Relaxed crystal structures

CuC5 (R-3m), relaxed in r2SCAN+rVV10:
{"group": "R-3m", "cell": {"a": 2.449, "c": 70.433}, "sites": [["Cu", "6c", 0, 0, 0.0722], ["C", "6c", 0, 0, 0.1667], ["C", "6c", 0, 0, 0.2142], ["C", "6c", 0, 0, 0.3081], ["C", "6c", 0, 0, 0.3585], ["C", "6c", 0, 0, 0.4525]]}

CuC5 (P-3m1), relaxed in r2SCAN+rVV10:
{"group": "P-3m1", "cell": {"a": 2.459, "c": 126.472}, "sites": [["Cu", "2d", "1/3", "2/3", 0.0083], ["Cu", "2c", 0, 0, 0.0248], ["Cu", "2d", "2/3", "1/3", 0.0413], ["Cu", "2d", "1/3", "2/3", 0.0578], ["Cu", "2c", 0, 0, 0.0742], ["Cu", "2d", "2/3", "1/3", 0.0907], ["C", "2c", 0, 0, 0.1171], ["C", "2d", "2/3", "1/3", 0.1171], ["C", "2c", 0, 0, 0.1436], ["C", "2d", "1/3", "2/3", 0.1436], ["C", "2c", 0, 0, 0.17], ["C", "2d", "2/3", "1/3", 0.17], ["C", "2c", 0, 0, 0.1964], ["C", "2d", "1/3", "2/3", 0.1964], ["C", "2c", 0, 0, 0.2229], ["C", "2d", "2/3", "1/3", 0.2229], ["C", "2c", 0, 0, 0.2493], ["C", "2d", "1/3", "2/3", 0.2493], ["C", "2c", 0, 0, 0.2757], ["C", "2d", "2/3", "1/3", 0.2757], ["C", "2c", 0, 0, 0.3021], ["C", "2d", "1/3", "2/3", 0.3021], ["C", "2c", 0, 0, 0.3285], ["C", "2d", "2/3", "1/3", 0.3285], ["C", "2c", 0, 0, 0.3549], ["C", "2d", "1/3", "2/3", 0.3549], ["C", "2c", 0, 0, 0.3813], ["C", "2d", "2/3", "1/3", 0.3813], ["C", "2c", 0, 0, 0.4077], ["C", "2d", "1/3", "2/3", 0.4077], ["C", "2c", 0, 0, 0.4341], ["C", "2d", "2/3", "1/3", 0.4341], ["C", "2c", 0, 0, 0.4604], ["C", "2d", "1/3", "2/3", 0.4604], ["C", "2c", 0, 0, 0.4868], ["C", "2d", "2/3", "1/3", 0.4868]]}

CuC5 (P-3m1), relaxed in r2SCAN+rVV10:
{"group": "P-3m1", "cell": {"a": 2.516, "c": 86.693}, "sites": [["Cu", "2d", "1/3", "2/3", 0.0118], ["Cu", "2c", 0, 0, 0.0356], ["Cu", "2d", "2/3", "1/3", 0.0593], ["Cu", "2d", "1/3", "2/3", 0.0829], ["Cu", "2d", "2/3", "1/3", 0.1067], ["Cu", "2c", 0, 0, 0.1304], ["C", "2c", 0, 0, 0.1538], ["C", "2d", "1/3", "2/3", 0.159], ["C", "2d", "1/3", "2/3", 0.1772], ["C", "2d", "2/3", "1/3", 0.183], ["C", "2d", "2/3", "1/3", 0.2009], ["C", "2c", 0, 0, 0.2068], ["C", "2c", 0, 0, 0.2246], ["C", "2d", "1/3", "2/3", 0.2305], ["C", "2d", "1/3", "2/3", 0.2483], ["C", "2d", "2/3", "1/3", 0.2542], ["C", "2d", "2/3", "1/3", 0.2719], ["C", "2c", 0, 0, 0.2779], ["C", "2c", 0, 0, 0.2956], ["C", "2d", "1/3", "2/3", 0.3016], ["C", "2d", "1/3", "2/3", 0.3193], ["C", "2d", "2/3", "1/3", 0.3253], ["C", "2d", "2/3", "1/3", 0.343], ["C", "2c", 0, 0, 0.349], ["C", "2c", 0, 0, 0.3667], ["C", "2d", "1/3", "2/3", 0.3726], ["C", "2d", "1/3", "2/3", 0.3904], ["C", "2d", "2/3", "1/3", 0.3963], ["C", "2d", "2/3", "1/3", 0.4141], ["C", "2c", 0, 0, 0.42], ["C", "2c", 0, 0, 0.4378], ["C", "2d", "1/3", "2/3", 0.4437], ["C", "2d", "1/3", "2/3", 0.4615], ["C", "2d", "2/3", "1/3", 0.4674], ["C", "2d", "2/3", "1/3", 0.4852], ["C", "2c", 0, 0, 0.4911]]}

CuC5 (Cmcm), relaxed in r2SCAN+rVV10:
{"group": "Cmcm", "cell": {"a": 3.357, "b": 28.624, "c": 2.456}, "sites": [["C", "4c", 0, 0.0124, 0.25], ["C", "4c", 0, 0.062, 0.25], ["C", "4c", 0, 0.0867, 0.75], ["C", "4c", 0, 0.1369, 0.75], ["C", "4c", 0, 0.161, 0.25], ["Cu", "4c", 0, 0.2275, 0.25]]}

CuC5 (Cmmm), relaxed in r2SCAN+rVV10:
{"group": "Cmmm", "cell": {"a": 21.27, "b": 2.448, "c": 6.146}, "sites": [["C", "4g", 0.0667, 0, 0], ["C", "4g", 0.1332, 0, 0], ["C", "4g", 0.2667, 0, 0], ["C", "4g", 0.3333, 0, 0], ["C", "4g", 0.4667, 0, 0], ["Cu", "4h", 0.2975, 0, 0.5]]}

CuC8 (Pmmm), relaxed in r2SCAN+rVV10:
{"group": "Pmmm", "cell": {"a": 4.319, "b": 4.986, "c": 3.787}, "sites": [["C", "2i", 0.1741, 0, 0], ["C", "2k", 0.1672, 0.5, 0], ["C", "4y", 0.3363, 0.2556, 0], ["Cu", "1c", 0, 0, 0.5]]}

CuC5 (P-3m1), relaxed in r2SCAN+rVV10:
{"group": "P-3m1", "cell": {"a": 2.459, "c": 84.68}, "sites": [["Cu", "2c", 0, 0, 0.037], ["Cu", "2d", "1/3", "2/3", 0.0123], ["Cu", "2d", "1/3", "2/3", 0.086], ["Cu", "2d", "1/3", "2/3", 0.9385], ["C", "2c", 0, 0, 0.1251], ["C", "2c", 0, 0, 0.1646], ["C", "2c", 0, 0, 0.2041], ["C", "2c", 0, 0, 0.2435], ["C", "2c", 0, 0, 0.2829], ["C", "2c", 0, 0, 0.3224], ["C", "2c", 0, 0, 0.4014], ["C", "2c", 0, 0, 0.4408], ["C", "2c", 0, 0, 0.4803], ["C", "2d", "1/3", "2/3", 0.1251], ["C", "2d", "1/3", "2/3", 0.2041], ["C", "2d", "1/3", "2/3", 0.2829], ["C", "2d", "1/3", "2/3", 0.3619], ["C", "2d", "1/3", "2/3", 0.4408], ["C", "2d", "1/3", "2/3", 0.5197], ["C", "2d", "1/3", "2/3", 0.5986], ["C", "2d", "1/3", "2/3", 0.6381], ["C", "2d", "1/3", "2/3", 0.6776], ["C", "2d", "1/3", "2/3", 0.7565], ["C", "2d", "1/3", "2/3", 0.8354]]}
